Relaxed structures: Fm-3m ZrC(100) on I41md TaAs(001)

5 cells of ZrC(100) on 5 of TaAs(001), with [03-1] along [2-10]; the film is strained by +3.3% and +3.3% in the plane and −1.2% along its normal. The learned potential PET-MAD placed the film on the substrate, for up to three pairs of terminations. DFT then relaxed up to 6 Å on each side of the interface, with the rest of the substrate held and the rest of the film rigid, and the same atoms of each slab alone.

The interface (20 As, 25 C, 20 Ta and 25 Zr atoms), relaxed in r2SCAN+rVV10:
90
Lattice="3.4374 6.8749 0 -6.8749 3.4374 0 0 0 34.56" pbc="T T F"
As 0.003 1.709 6.682
As -3.434 5.146 6.682
As 0.003 5.146 6.682
As -3.434 8.584 6.682
As 0.003 8.584 6.682
Ta -5.15 3.426 7.64
Ta -1.712 3.426 7.64
Ta -5.15 6.864 7.64
Ta -1.712 6.864 7.64
Ta 1.725 6.864 7.64
As -6.871 3.435 9.644
As -3.433 3.435 9.644
As 0.004 3.435 9.644
As -3.433 6.873 9.644
As 0.004 6.873 9.644
Ta -1.715 1.717 10.627
Ta -5.152 5.155 10.627
Ta -1.715 5.155 10.627
Ta 1.722 5.155 10.627
Ta -1.715 8.592 10.627
As -5.157 3.435 12.571
As -1.723 3.446 12.571
As -5.146 6.864 12.571
As -1.711 6.874 12.571
As 1.722 6.873 12.571
Ta -3.431 1.73 13.541
Ta -0.021 1.71 13.521
Ta 0.026 5.162 13.521
Ta -3.438 8.578 13.541
Ta -3.434 5.154 13.556
As -1.717 1.674 15.534
As -5.274 5.059 15.464
As -1.595 5.25 15.468
As 1.721 5.201 15.533
As -1.716 8.59 15.518
Ta -3.315 3.621 16.314
Ta -3.561 6.691 16.318
Ta 0.005 3.434 16.413
Ta -0.081 6.982 16.562
Ta -3.347 10.201 16.561
C -3.427 5.146 18.166
C -0.562 7.215 18.648
C -2.854 9.961 18.647
C -1.329 2.512 18.675
C 1.359 4.346 18.668
Zr -3.779 2.676 18.844
Zr -1.061 4.789 18.77
Zr -5.792 5.509 18.77
Zr -3.067 7.626 18.843
Zr 1.731 6.867 18.949
C -3.775 2.771 21.043
C -1.044 4.809 21.03
C -5.805 5.49 21.029
C -3.075 7.528 21.043
Zr -1.356 2.437 21.065
Zr -6.156 3.112 21.083
Zr 1.381 4.424 21.065
Zr -3.425 5.15 21.139
C 1.731 6.868 21.067
Zr -0.694 7.186 21.084
C -1.362 2.4 23.381
Zr -3.769 2.743 23.381
C -6.175 3.087 23.381
C 1.388 4.462 23.381
Zr -1.019 4.806 23.381
C -3.425 5.149 23.381
Zr -5.831 5.493 23.381
Zr 1.731 6.868 23.381
C -0.675 7.212 23.381
Zr -3.081 7.556 23.381
Zr -1.363 2.401 25.677
C -3.771 2.741 25.711
Zr -6.176 3.088 25.677
Zr 1.387 4.463 25.677
C -1.021 4.803 25.711
Zr -3.426 5.151 25.677
C -5.834 5.491 25.711
C 1.728 6.866 25.711
Zr -0.676 7.213 25.677
C -3.084 7.553 25.711
Zr -3.773 2.742 27.93
Zr -1.023 4.804 27.93
Zr -5.835 5.492 27.93
Zr 1.727 6.867 27.93
Zr -3.085 7.554 27.93
C -1.361 2.396 27.995
C 1.389 4.459 27.995
C -3.423 5.146 27.995
C -0.673 7.208 27.995
C -2.736 9.958 27.995

The strained slab of Fm-3m ZrC(100) alone (25 C and 25 Zr atoms), relaxed in r2SCAN+rVV10:
50
Lattice="3.4374 6.8749 0 -6.8749 3.4374 0 0 0 22.4" pbc="T T F"
C -1.36 2.396 6.611
Zr -3.767 2.74 6.647
C 1.39 4.459 6.611
Zr -1.017 4.803 6.647
C -3.423 5.146 6.611
Zr -5.83 5.49 6.647
Zr 1.733 6.865 6.647
C -0.673 7.209 6.611
Zr -3.08 7.553 6.647
C -2.735 9.959 6.611
Zr -1.361 2.397 8.883
C -3.767 2.74 8.862
Zr 1.389 4.459 8.883
C -1.017 4.803 8.862
Zr -3.423 5.147 8.883
C -5.829 5.49 8.862
C 1.733 6.865 8.862
Zr -0.673 7.209 8.883
C -3.079 7.553 8.862
Zr -2.736 9.959 8.883
C -1.361 2.397 11.201
Zr -3.767 2.74 11.201
C 1.389 4.459 11.201
Zr -1.017 4.803 11.201
C -3.423 5.147 11.201
Zr -5.83 5.49 11.201
Zr 1.733 6.865 11.201
C -0.673 7.209 11.201
Zr -3.08 7.553 11.201
C -2.736 9.959 11.201
Zr -1.362 2.398 13.497
C -3.77 2.738 13.53
Zr 1.388 4.461 13.497
C -1.02 4.801 13.53
Zr -3.424 5.148 13.497
C -5.832 5.488 13.53
C 1.73 6.863 13.53
Zr -0.674 7.211 13.497
C -3.082 7.551 13.53
Zr -2.737 9.96 13.497
Zr -3.771 2.739 15.75
Zr -1.021 4.802 15.75
Zr -5.834 5.489 15.75
Zr 1.729 6.864 15.75
Zr -3.084 7.552 15.75
C -1.359 2.393 15.815
C 1.391 4.456 15.815
C -3.422 5.143 15.815
C -0.672 7.206 15.815
C -2.734 9.956 15.815
